Relaxed surfaces of CuGa3As2Se2 (P-4m2)

Miller indices refer to the conventional cell with roughly a = 4.1 Å, c = 11.3 Å. A slab's termination, or an adsorbate's site, needn't be the most stable one. Unless it was free, the lattice is the bulk crystal's, which may come from another functional.

A (001) slab (2 As, 1 Cu, 3 Ga and 2 Se atoms), relaxed in r2SCAN with the first 4 atoms held:
8
Lattice="3.9762 0 0 0 3.9762 0 0 0 24.0694" pbc="T T F"
Ga 1.988 1.988 9.873
As 0 1.988 11.286
Ga 0 0 12.711
As 1.988 0 14.137
Cu 0 0 7.368
Se 1.988 0 8.302
Ga 1.988 1.988 15.63
Se 0 1.988 16.972
